Relaxed structures: MgS0.9375Se0.0625/Hg0.3125Zn0.6875Se on GaAs(001)

Each layer is strained to the substrate's lattice, and an alloy is one quasirandom cell.

A superlattice of the two layers (Hg9Mg24S23Se25Zn15), relaxed in r2SCAN:
96
Lattice="7.9917 0 0 0 7.9917 0 0 0 35.0411" pbc="T T T"
Mg 0.018 7.96 0.747
Mg 0.019 4.023 0.795
Mg 3.976 4.022 0.818
Mg 3.977 7.968 0.795
S 1.992 4.023 2.228
S 5.998 4.007 2.181
S 1.986 7.967 2.201
S 6.004 7.982 2.156
Mg 1.999 1.993 3.578
Mg 5.99 1.993 3.563
Mg 1.995 6.002 3.632
Mg 5.993 6.001 3.59
S 3.999 1.998 4.976
S 7.985 1.999 4.957
S 4.006 5.998 5.006
S 7.978 5.997 5.004
Mg 3.996 0.01 6.394
Mg 7.986 0.021 6.371
Mg 3.996 3.99 6.394
Mg 7.986 3.98 6.37
S 1.982 0.019 7.774
S 6.004 0.019 7.777
S 1.981 3.982 7.78
S 6.004 3.981 7.783
Mg 1.927 6 9.15
Mg 6.058 6 9.148
Mg 1.984 1.996 9.207
Mg 6 1.996 9.206
S 3.995 1.993 10.591
S 7.985 1.985 10.623
Se 3.995 6.003 10.602
S 7.986 6.01 10.631
Mg 3.998 3.932 12.046
Mg 7.979 3.991 12.011
Mg 7.98 0.008 12.065
Mg 3.998 0.068 12.069
S 1.989 3.973 13.402
S 5.993 3.978 13.433
S 2.008 0.025 13.461
S 5.974 0.019 13.49
Mg 2.025 5.971 14.786
Mg 5.952 5.97 14.839
Mg 2.015 2.025 14.859
Mg 5.967 2.024 14.89
S 0.018 5.981 16.112
S 0.01 2.002 16.19
S 3.976 2.149 16.312
S 3.96 5.846 16.258
Hg 0.067 4.019 17.748
Zn 3.96 4.02 17.729
Hg 0.061 7.954 17.703
Hg 3.945 7.974 17.67
Se 5.885 4.123 19.213
Se 5.993 7.883 19.319
Se 2.127 3.994 19.381
Se 2.007 0.008 19.484
Zn 2.022 2.024 20.845
Hg 5.997 2.044 20.8
Zn 2.016 5.973 20.835
Zn 5.975 5.973 20.788
Se 4.025 5.99 22.24
Se 7.963 5.978 22.212
Se 0.111 2.001 22.366
Se 3.901 1.999 22.384
Zn 4.018 4.033 23.698
Zn 7.97 4.032 23.697
Zn 7.968 7.946 23.702
Zn 4.02 7.952 23.701
Se 2.001 4.121 25.039
Se 5.99 3.995 25.138
Se 2.008 7.853 25.063
Se 5.978 7.991 25.169
Hg 2.032 1.998 26.583
Zn 5.968 2.018 26.589
Zn 2.024 5.969 26.589
Zn 5.967 5.974 26.585
Se 0.009 5.981 27.921
Se 3.982 5.866 28.038
Se 7.875 1.992 28.078
Se 4.115 2.119 28.191
Hg 0.04 4.04 29.727
Zn 3.982 4.041 29.691
Hg 0.032 7.923 29.701
Hg 3.974 7.939 29.657
Se 5.873 4.156 31.219
Se 2.13 4.004 31.313
Se 5.988 7.865 31.354
Se 2.012 7.987 31.434
Zn 2.027 2.027 32.772
Hg 5.989 2.056 32.781
Zn 2.023 5.967 32.802
Zn 5.967 5.97 32.838
Se 0.006 5.963 34.201
Se 0.138 2.02 34.311
Se 3.988 5.983 34.257
Se 3.872 2.01 34.355
